Relaxed structures from a DFT study of the reaction O-H* + O-GaMe2* → (O)2GaMe* + CH4 (later ligand exchange; following O-H* + GaMe3 → O-GaMe2* + CH4; the grafted Ga is bonded to one O and one OH of the surface) on hydroxylated wurtzite ZnO(0001), with 5.6 bridging OH per nm²

They can include metastable forms and reference structures, such as a clean host or a free molecule. Learned potentials proposed many of the starting structures, and made any amorphous part.

A slab (C2GaH17O54Zn48), relaxed in r2SCAN+rVV10 with the first 54 atoms held:
122
Lattice="11.174 0 0 -5.587 9.677 0 0 0 27.5" pbc="T T F"
H 0.863 1.576 6
H 6.45 1.576 6
H 0.863 4.802 6
H 6.45 4.802 6
H 0.863 8.027 6
H 6.45 8.027 6
O 0.86 1.577 6.964
O 6.447 1.577 6.964
O 3.672 3.197 6.997
O 9.259 3.197 6.997
O 0.86 4.803 6.964
O 6.447 4.803 6.964
O -1.915 6.423 6.997
O 3.672 6.423 6.997
O 0.86 8.028 6.964
O 6.447 8.029 6.964
O -1.915 9.648 6.997
O 3.672 9.648 6.997
Zn 4.475 1.585 7.592
Zn 10.062 1.585 7.592
Zn 1.898 3.19 7.626
Zn 7.486 3.19 7.626
Zn -1.112 4.81 7.592
Zn 4.475 4.81 7.592
Zn -3.688 6.416 7.626
Zn 1.898 6.416 7.626
Zn -1.112 8.036 7.592
Zn 4.475 8.036 7.592
Zn -3.688 9.642 7.626
Zn 1.898 9.642 7.626
O 4.606 1.587 9.586
O 10.193 1.587 9.586
O 1.752 3.179 9.559
O 7.339 3.179 9.559
O -0.981 4.812 9.586
O 4.606 4.812 9.586
O 1.752 6.405 9.559
O 7.339 6.405 9.559
O -0.981 8.038 9.586
O 4.606 8.038 9.586
O -3.836 9.63 9.559
O 1.752 9.63 9.559
Zn 3.638 3.2 10.166
Zn 9.225 3.2 10.166
Zn -1.949 6.425 10.166
Zn 3.638 6.425 10.166
Zn -1.949 9.651 10.166
Zn 3.638 9.651 10.166
Zn 0.864 1.565 10.272
Zn 6.451 1.565 10.272
Zn 0.864 4.791 10.272
Zn 6.451 4.79 10.272
Zn 0.864 8.016 10.272
Zn 6.451 8.016 10.272
O 3.585 3.188 12.132
O 9.169 3.204 12.133
O -2.027 6.418 12.104
O 3.565 6.422 12.145
O -1.976 9.643 12.11
O 3.619 9.674 12.133
O 0.889 1.553 12.244
O 6.477 1.595 12.221
O 0.89 4.797 12.25
O 6.449 4.776 12.229
O 0.915 8.034 12.232
O 6.449 8.01 12.218
Zn -1.022 8.013 12.643
Zn 4.57 1.578 12.694
Zn 10.146 1.617 12.723
Zn -1.045 4.825 12.681
Zn 4.544 4.809 12.705
Zn 4.543 8.035 12.7
Zn 1.79 3.169 12.933
Zn 7.347 6.393 12.931
Zn -3.771 9.59 12.904
Zn 1.805 9.674 12.918
Zn 7.372 3.19 12.995
Zn 1.767 6.418 12.983
O -1.017 7.959 14.542
O 4.535 1.557 14.614
O 4.458 4.808 14.637
O -1.058 4.903 14.595
O 4.486 8.059 14.632
O 10.173 1.699 14.674
O 7.455 0.057 14.907
O 7.299 6.382 14.906
O -3.71 9.521 14.893
O 1.785 3.112 14.986
O 7.396 3.201 14.991
O 1.718 6.424 15.068
Zn 9.345 0.048 15.322
Zn 3.721 3.154 15.336
Zn -1.976 6.464 15.333
Zn -1.79 9.575 15.338
Zn 0.804 1.418 15.381
Zn -1.867 3.31 15.4
Zn 3.679 6.439 15.362
Zn 0.728 8.16 15.441
Zn 0.691 4.73 15.46
Zn 6.25 1.542 15.634
Zn 6.229 4.782 15.576
Zn 6.251 7.982 15.56
O 10.965 0.042 16.652
O 5.278 3.145 16.702
O 5.254 6.428 16.706
O -0.253 9.45 16.664
O -0.533 3.874 16.877
O -1.242 6.742 17.148
H -0.985 5.894 17.536
H 10.946 0.039 17.614
H -0.224 3.267 17.555
H 5.159 3.11 17.655
H 5.16 6.455 17.662
H -3.298 9.119 17.73
Ga -0.859 8.414 18.127
C -2.648 9.099 18.614
H 1.468 7.542 18.711
H 2.989 0.441 19.007
C 0.649 7.957 19.307
H -3.135 8.469 19.362
H 1.031 8.837 19.828
H 0.376 7.214 20.06

A slab (CGaH13O54Zn48), relaxed in r2SCAN+rVV10 with the first 54 atoms held:
117
Lattice="11.174 0 0 -5.587 9.677 0 0 0 27.5" pbc="T T F"
H 0.863 1.576 6
H 6.45 1.576 6
H 0.863 4.802 6
H 6.45 4.802 6
H 0.863 8.027 6
H 6.45 8.027 6
O 0.86 1.577 6.964
O 6.447 1.577 6.964
O 3.672 3.197 6.997
O 9.259 3.197 6.997
O 0.86 4.803 6.964
O 6.447 4.803 6.964
O -1.915 6.423 6.997
O 3.672 6.423 6.997
O 0.86 8.028 6.964
O 6.447 8.029 6.964
O -1.915 9.648 6.997
O 3.672 9.648 6.997
Zn 4.475 1.585 7.592
Zn 10.062 1.585 7.592
Zn 1.898 3.19 7.626
Zn 7.486 3.19 7.626
Zn -1.112 4.81 7.592
Zn 4.475 4.81 7.592
Zn -3.688 6.416 7.626
Zn 1.898 6.416 7.626
Zn -1.112 8.036 7.592
Zn 4.475 8.036 7.592
Zn -3.688 9.642 7.626
Zn 1.898 9.642 7.626
O 4.606 1.587 9.586
O 10.193 1.587 9.586
O 1.752 3.179 9.559
O 7.339 3.179 9.559
O -0.981 4.812 9.586
O 4.606 4.812 9.586
O 1.752 6.405 9.559
O 7.339 6.405 9.559
O -0.981 8.038 9.586
O 4.606 8.038 9.586
O -3.836 9.63 9.559
O 1.752 9.63 9.559
Zn 3.638 3.2 10.166
Zn 9.225 3.2 10.166
Zn -1.949 6.425 10.166
Zn 3.638 6.425 10.166
Zn -1.949 9.651 10.166
Zn 3.638 9.651 10.166
Zn 0.864 1.565 10.272
Zn 6.451 1.565 10.272
Zn 0.864 4.791 10.272
Zn 6.451 4.79 10.272
Zn 0.864 8.016 10.272
Zn 6.451 8.016 10.272
O 3.598 3.187 12.105
O 9.191 3.206 12.139
O -1.989 9.612 12.114
O 3.64 9.666 12.121
O 0.902 1.559 12.214
O 6.491 1.601 12.213
O 6.432 4.768 12.218
O -2.006 6.442 12.174
O 3.552 6.412 12.151
O 6.433 8.017 12.208
O 0.903 4.81 12.252
O 0.879 8.029 12.253
Zn 4.559 1.568 12.655
Zn 10.177 1.602 12.721
Zn -1.012 4.808 12.674
Zn 4.526 4.793 12.732
Zn 4.534 8.02 12.709
Zn -1.018 8.066 12.772
Zn 1.814 3.157 12.921
Zn 7.283 6.394 12.881
Zn -3.793 9.61 12.927
Zn 1.823 9.667 12.87
Zn 7.384 3.202 12.971
Zn 1.766 6.431 13.015
O 4.549 1.506 14.543
O -1.006 4.895 14.635
O 4.484 7.999 14.64
O -0.936 1.665 14.654
O 4.445 4.764 14.652
O 7.533 0.049 14.831
O -1.027 8.015 14.767
O 1.839 3.123 14.904
O 7.256 6.344 14.886
O -3.792 9.503 14.872
O 7.451 3.245 14.969
Zn -2.047 6.442 14.959
O 1.698 6.469 15.119
Zn 9.412 0.028 15.297
Zn 3.745 3.08 15.408
Zn -1.81 3.246 15.376
Zn 0.785 4.7 15.437
Zn 3.676 6.391 15.374
Zn 3.702 0.008 15.481
Zn 6.336 1.6 15.451
Zn 6.247 7.974 15.542
Zn 0.768 8.311 15.539
Zn 0.85 1.489 15.562
Zn 6.164 4.684 15.661
O 5.562 0.082 16.739
O -0.262 3.442 16.728
O 5.281 6.334 16.716
O 5.38 9.665 16.696
O 5.242 2.976 16.761
O 3.013 1.182 17.142
H 10.775 0.02 17.637
H -0.367 3.584 17.672
H 5.16 6.267 17.667
H 2.452 0.717 17.771
Ga 4.849 1.463 17.787
C 5.019 1.469 19.729
H 6.07 1.542 20.014
H 4.615 0.552 20.159
H 4.49 2.32 20.157

A slab (CGaH13O54Zn48), relaxed in r2SCAN+rVV10 with the first 54 atoms held:
117
Lattice="11.174 0 0 -5.587 9.677 0 0 0 27.5" pbc="T T F"
H 0.863 1.576 6
H 6.45 1.576 6
H 0.863 4.802 6
H 6.45 4.802 6
H 0.863 8.027 6
H 6.45 8.027 6
O 0.86 1.577 6.964
O 6.447 1.577 6.964
O 3.672 3.197 6.997
O 9.259 3.197 6.997
O 0.86 4.803 6.964
O 6.447 4.803 6.964
O -1.915 6.423 6.997
O 3.672 6.423 6.997
O 0.86 8.028 6.964
O 6.447 8.029 6.964
O -1.915 9.648 6.997
O 3.672 9.648 6.997
Zn 4.475 1.585 7.592
Zn 10.062 1.585 7.592
Zn 1.898 3.19 7.626
Zn 7.486 3.19 7.626
Zn -1.112 4.81 7.592
Zn 4.475 4.81 7.592
Zn -3.688 6.416 7.626
Zn 1.898 6.416 7.626
Zn -1.112 8.036 7.592
Zn 4.475 8.036 7.592
Zn -3.688 9.642 7.626
Zn 1.898 9.642 7.626
O 4.606 1.587 9.586
O 10.193 1.587 9.586
O 1.752 3.179 9.559
O 7.339 3.179 9.559
O -0.981 4.812 9.586
O 4.606 4.812 9.586
O 1.752 6.405 9.559
O 7.339 6.405 9.559
O -0.981 8.038 9.586
O 4.606 8.038 9.586
O -3.836 9.63 9.559
O 1.752 9.63 9.559
Zn 3.638 3.2 10.166
Zn 9.225 3.2 10.166
Zn -1.949 6.425 10.166
Zn 3.638 6.425 10.166
Zn -1.949 9.651 10.166
Zn 3.638 9.651 10.166
Zn 0.864 1.565 10.272
Zn 6.451 1.565 10.272
Zn 0.864 4.791 10.272
Zn 6.451 4.79 10.272
Zn 0.864 8.016 10.272
Zn 6.451 8.016 10.272
O -1.996 6.396 12.118
O 3.628 6.428 12.133
O -1.973 9.611 12.107
O 3.645 9.665 12.132
O 0.905 1.593 12.24
O 6.414 1.559 12.218
O 3.568 3.151 12.163
O 9.167 3.227 12.188
O 6.414 4.78 12.2
O 6.468 8.013 12.194
O 0.939 8.063 12.204
O 0.873 4.814 12.275
Zn 10.173 1.6 12.69
Zn 4.522 4.78 12.719
Zn -0.996 8.012 12.664
Zn 4.588 8.041 12.747
Zn 4.522 1.528 12.795
Zn -1.029 4.855 12.793
Zn 7.416 0.009 12.913
Zn 7.276 3.174 12.896
Zn 7.346 6.39 12.883
Zn 1.82 6.454 12.902
Zn -3.776 9.601 12.887
Zn 1.777 3.202 12.997
O -0.851 7.848 14.542
O 4.427 1.397 14.728
O -0.971 1.713 14.657
O 4.435 4.725 14.65
O 4.649 8.074 14.677
O -1.063 4.842 14.817
O 7.292 6.274 14.809
O -3.763 9.558 14.829
O 7.551 0.115 14.882
O 7.245 3.135 14.896
O 1.912 6.516 14.902
Zn 9.117 3.227 14.979
O 1.712 3.235 15.103
Zn 3.827 6.448 15.328
Zn 9.436 0.025 15.353
Zn 0.834 1.45 15.402
Zn 3.691 3.08 15.375
Zn -2.026 6.498 15.398
Zn 0.905 8.172 15.388
Zn 6.215 4.746 15.546
Zn 0.768 5.031 15.477
Zn -1.857 9.342 15.457
Zn 6.188 1.425 15.689
Zn 6.47 7.951 15.658
O 10.999 0.146 16.702
O 5.275 3.049 16.728
O 5.37 6.376 16.702
O -2.445 7.848 16.8
O 0.012 9.302 16.772
O 0.096 6.233 17.119
H 10.91 0.246 17.653
H 5.154 2.991 17.68
H 5.273 6.354 17.657
Ga -0.857 7.965 17.736
H 0.339 5.828 17.958
C -0.741 7.875 19.684
H 0.298 7.904 20.016
H -1.207 6.963 20.06
H -1.261 8.726 20.127

A slab (CGaH13O54Zn48), relaxed in r2SCAN+rVV10 with the first 54 atoms held:
117
Lattice="11.174 0 0 -5.587 9.677 0 0 0 27.5" pbc="T T F"
H 0.863 1.576 6
H 6.45 1.576 6
H 0.863 4.802 6
H 6.45 4.802 6
H 0.863 8.027 6
H 6.45 8.027 6
O 0.86 1.577 6.964
O 6.447 1.577 6.964
O 3.672 3.197 6.997
O 9.259 3.197 6.997
O 0.86 4.803 6.964
O 6.447 4.803 6.964
O -1.915 6.423 6.997
O 3.672 6.423 6.997
O 0.86 8.028 6.964
O 6.447 8.029 6.964
O -1.915 9.648 6.997
O 3.672 9.648 6.997
Zn 4.475 1.585 7.592
Zn 10.062 1.585 7.592
Zn 1.898 3.19 7.626
Zn 7.486 3.19 7.626
Zn -1.112 4.81 7.592
Zn 4.475 4.81 7.592
Zn -3.688 6.416 7.626
Zn 1.898 6.416 7.626
Zn -1.112 8.036 7.592
Zn 4.475 8.036 7.592
Zn -3.688 9.642 7.626
Zn 1.898 9.642 7.626
O 4.606 1.587 9.586
O 10.193 1.587 9.586
O 1.752 3.179 9.559
O 7.339 3.179 9.559
O -0.981 4.812 9.586
O 4.606 4.812 9.586
O 1.752 6.405 9.559
O 7.339 6.405 9.559
O -0.981 8.038 9.586
O 4.606 8.038 9.586
O -3.836 9.63 9.559
O 1.752 9.63 9.559
Zn 3.638 3.2 10.166
Zn 9.225 3.2 10.166
Zn -1.949 6.425 10.166
Zn 3.638 6.425 10.166
Zn -1.949 9.651 10.166
Zn 3.638 9.651 10.166
Zn 0.864 1.565 10.272
Zn 6.451 1.565 10.272
Zn 0.864 4.791 10.272
Zn 6.451 4.79 10.272
Zn 0.864 8.016 10.272
Zn 6.451 8.016 10.272
O -1.996 6.395 12.118
O 3.631 6.431 12.133
O -1.975 9.611 12.107
O 3.641 9.664 12.134
O 0.905 1.59 12.241
O 6.417 1.555 12.218
O 3.566 3.153 12.161
O 9.169 3.229 12.187
O 6.413 4.776 12.199
O 6.469 8.016 12.193
O 0.939 8.063 12.204
O 0.873 4.815 12.276
Zn 10.171 1.598 12.688
Zn 4.522 4.78 12.719
Zn -0.996 8.013 12.662
Zn 4.523 1.53 12.789
Zn -1.029 4.855 12.795
Zn 4.59 8.044 12.752
Zn 7.414 0.006 12.923
Zn 7.279 3.172 12.894
Zn 7.343 6.389 12.876
Zn 1.823 6.455 12.899
Zn -3.776 9.601 12.894
Zn 1.776 3.2 12.995
O -0.858 7.846 14.541
O 4.427 1.405 14.719
O -0.974 1.713 14.654
O 4.434 4.728 14.65
O 4.658 8.081 14.681
O -1.06 4.843 14.821
O 7.288 6.267 14.8
O -3.761 9.558 14.838
O 7.546 0.104 14.895
O 7.247 3.132 14.895
O 1.918 6.516 14.898
Zn 9.118 3.227 14.982
O 1.71 3.234 15.101
Zn 3.834 6.455 15.322
Zn 9.434 0.026 15.359
Zn 0.829 1.449 15.405
Zn 3.689 3.083 15.373
Zn -2.035 6.496 15.387
Zn 0.892 8.16 15.405
Zn 6.214 4.742 15.545
Zn 0.774 5.033 15.465
Zn -1.854 9.347 15.457
Zn 6.185 1.426 15.683
Zn 6.484 7.944 15.67
O 10.989 0.163 16.711
O 5.273 3.053 16.725
O 5.379 6.381 16.701
O -2.466 7.828 16.797
O -0.033 9.315 16.762
O 0.118 6.275 17.113
H 10.89 0.285 17.658
H 5.154 2.993 17.677
H 5.285 6.359 17.657
Ga -0.886 7.971 17.738
H 0.495 5.945 17.935
C -0.758 7.918 19.686
H 0.271 8.075 20.012
H -1.113 6.964 20.08
H -1.372 8.711 20.117

A slab (CGaH13O54Zn48), relaxed in r2SCAN+rVV10 with the first 54 atoms held:
117
Lattice="11.174 0 0 -5.587 9.677 0 0 0 27.5" pbc="T T F"
H 0.863 1.576 6
H 6.45 1.576 6
H 0.863 4.802 6
H 6.45 4.802 6
H 0.863 8.027 6
H 6.45 8.027 6
O 0.86 1.577 6.964
O 6.447 1.577 6.964
O 3.672 3.197 6.997
O 9.259 3.197 6.997
O 0.86 4.803 6.964
O 6.447 4.803 6.964
O -1.915 6.423 6.997
O 3.672 6.423 6.997
O 0.86 8.028 6.964
O 6.447 8.029 6.964
O -1.915 9.648 6.997
O 3.672 9.648 6.997
Zn 4.475 1.585 7.592
Zn 10.062 1.585 7.592
Zn 1.898 3.19 7.626
Zn 7.486 3.19 7.626
Zn -1.112 4.81 7.592
Zn 4.475 4.81 7.592
Zn -3.688 6.416 7.626
Zn 1.898 6.416 7.626
Zn -1.112 8.036 7.592
Zn 4.475 8.036 7.592
Zn -3.688 9.642 7.626
Zn 1.898 9.642 7.626
O 4.606 1.587 9.586
O 10.193 1.587 9.586
O 1.752 3.179 9.559
O 7.339 3.179 9.559
O -0.981 4.812 9.586
O 4.606 4.812 9.586
O 1.752 6.405 9.559
O 7.339 6.405 9.559
O -0.981 8.038 9.586
O 4.606 8.038 9.586
O -3.836 9.63 9.559
O 1.752 9.63 9.559
Zn 3.638 3.2 10.166
Zn 9.225 3.2 10.166
Zn -1.949 6.425 10.166
Zn 3.638 6.425 10.166
Zn -1.949 9.651 10.166
Zn 3.638 9.651 10.166
Zn 0.864 1.565 10.272
Zn 6.451 1.565 10.272
Zn 0.864 4.791 10.272
Zn 6.451 4.79 10.272
Zn 0.864 8.016 10.272
Zn 6.451 8.016 10.272
O 9.234 0 12.126
O 3.585 3.188 12.111
O 9.186 3.2 12.134
O -1.976 9.61 12.111
O 0.901 1.561 12.227
O 6.489 1.601 12.213
O 0.91 4.809 12.246
O 6.428 4.763 12.218
O -2.011 6.449 12.163
O 3.551 6.415 12.152
O 6.427 8.005 12.204
O 0.882 8.03 12.252
Zn -1.013 4.81 12.642
Zn 4.559 1.574 12.655
Zn 10.174 1.614 12.746
Zn 4.523 4.793 12.732
Zn 4.529 8.023 12.711
Zn -1.013 8.059 12.776
Zn 1.807 3.168 12.943
Zn 7.287 6.385 12.883
Zn -3.785 9.593 12.888
Zn 1.825 9.668 12.869
Zn 7.384 3.201 12.976
Zn 1.765 6.43 13.019
O 4.536 1.518 14.544
O -1.011 4.904 14.578
O 4.482 8.01 14.644
O -0.927 1.696 14.693
O 4.433 4.765 14.654
O 7.539 0.055 14.829
O -1.017 8.007 14.768
O -3.767 9.455 14.835
O 1.804 3.127 14.95
O 7.258 6.33 14.884
O 7.446 3.243 14.97
Zn -2.043 6.435 14.967
O 1.698 6.476 15.114
Zn 9.416 0.042 15.302
Zn 0.901 1.416 15.449
Zn 3.73 3.087 15.416
Zn -1.814 3.293 15.409
Zn 3.67 6.396 15.373
Zn 6.333 1.606 15.451
Zn 0.743 4.731 15.475
Zn 6.247 7.949 15.537
Zn 0.779 8.31 15.54
Zn -1.864 9.674 15.475
Zn 6.158 4.678 15.664
O 11 -0.001 16.685
O 5.572 0.093 16.73
O 5.279 6.339 16.711
O 5.225 2.981 16.766
O -0.492 3.869 16.835
O 3.005 1.155 17.124
H 10.83 0 17.632
H -0.199 3.33 17.574
H 2.454 0.669 17.747
H 5.166 6.278 17.664
Ga 4.839 1.461 17.784
C 4.982 1.448 19.727
H 6.03 1.439 20.028
H 4.503 0.562 20.146
H 4.511 2.335 20.153

A slab (CGaH13O54Zn48), relaxed in r2SCAN+rVV10 with the first 54 atoms held:
117
Lattice="11.174 0 0 -5.587 9.677 0 0 0 27.5" pbc="T T F"
H 0.863 1.576 6
H 6.45 1.576 6
H 0.863 4.802 6
H 6.45 4.802 6
H 0.863 8.027 6
H 6.45 8.027 6
O 0.86 1.577 6.964
O 6.447 1.577 6.964
O 3.672 3.197 6.997
O 9.259 3.197 6.997
O 0.86 4.803 6.964
O 6.447 4.803 6.964
O -1.915 6.423 6.997
O 3.672 6.423 6.997
O 0.86 8.028 6.964
O 6.447 8.029 6.964
O -1.915 9.648 6.997
O 3.672 9.648 6.997
Zn 4.475 1.585 7.592
Zn 10.062 1.585 7.592
Zn 1.898 3.19 7.626
Zn 7.486 3.19 7.626
Zn -1.112 4.81 7.592
Zn 4.475 4.81 7.592
Zn -3.688 6.416 7.626
Zn 1.898 6.416 7.626
Zn -1.112 8.036 7.592
Zn 4.475 8.036 7.592
Zn -3.688 9.642 7.626
Zn 1.898 9.642 7.626
O 4.606 1.587 9.586
O 10.193 1.587 9.586
O 1.752 3.179 9.559
O 7.339 3.179 9.559
O -0.981 4.812 9.586
O 4.606 4.812 9.586
O 1.752 6.405 9.559
O 7.339 6.405 9.559
O -0.981 8.038 9.586
O 4.606 8.038 9.586
O -3.836 9.63 9.559
O 1.752 9.63 9.559
Zn 3.638 3.2 10.166
Zn 9.225 3.2 10.166
Zn -1.949 6.425 10.166
Zn 3.638 6.425 10.166
Zn -1.949 9.651 10.166
Zn 3.638 9.651 10.166
Zn 0.864 1.565 10.272
Zn 6.451 1.565 10.272
Zn 0.864 4.791 10.272
Zn 6.451 4.79 10.272
Zn 0.864 8.016 10.272
Zn 6.451 8.016 10.272
O 3.628 3.184 12.127
O 9.184 3.2 12.104
O -1.982 6.447 12.115
O 3.621 6.403 12.131
O 0.822 1.597 12.217
O 6.492 1.55 12.244
O 0.907 4.776 12.217
O 6.489 4.828 12.213
O 6.432 8.02 12.214
O -2.025 9.635 12.164
O 3.563 9.664 12.163
O 0.894 8.016 12.251
Zn 4.581 1.574 12.67
Zn -1.028 4.81 12.663
Zn 4.591 4.797 12.721
Zn -1.014 8.016 12.726
Zn 4.531 8.046 12.713
Zn 10.102 1.61 12.786
Zn 1.814 3.154 12.922
Zn 7.393 3.214 12.901
Zn 1.813 6.382 12.904
Zn 7.393 6.439 12.94
Zn -3.908 9.654 12.884
Zn 1.773 9.616 13.023
O 4.594 1.482 14.628
O -1.022 4.871 14.554
O 4.472 8.063 14.646
O 10.008 1.674 14.718
O 4.643 4.752 14.655
O -1.016 8.102 14.692
O 1.645 0.021 14.89
O 1.927 3.082 14.887
O 7.381 3.25 14.859
O 1.892 6.309 14.903
O -3.741 6.541 14.903
Zn -2.072 9.641 14.945
O 1.705 9.573 15.128
Zn 3.799 6.368 15.317
Zn 9.269 0.006 15.391
Zn 6.382 1.667 15.419
Zn 3.813 3.14 15.355
Zn 0.789 4.698 15.387
Zn -1.853 6.428 15.434
Zn -1.878 3.358 15.48
Zn 6.439 4.893 15.547
Zn 0.71 7.753 15.554
Zn 6.239 8.072 15.568
Zn 0.596 1.715 15.681
O 10.864 0.045 16.732
O 5.351 2.947 16.736
O -0.058 3.458 16.746
O 5.377 6.413 16.679
O -0.333 6.433 16.769
O -2.556 4.626 17.108
H 5.276 6.41 17.634
H 10.75 0.088 17.685
H 5.164 2.752 17.658
H 8.035 4.247 17.775
Ga -0.712 4.893 17.76
C -0.562 4.909 19.705
H 0.479 5.041 20.003
H -0.919 3.97 20.129
H -1.143 5.73 20.127
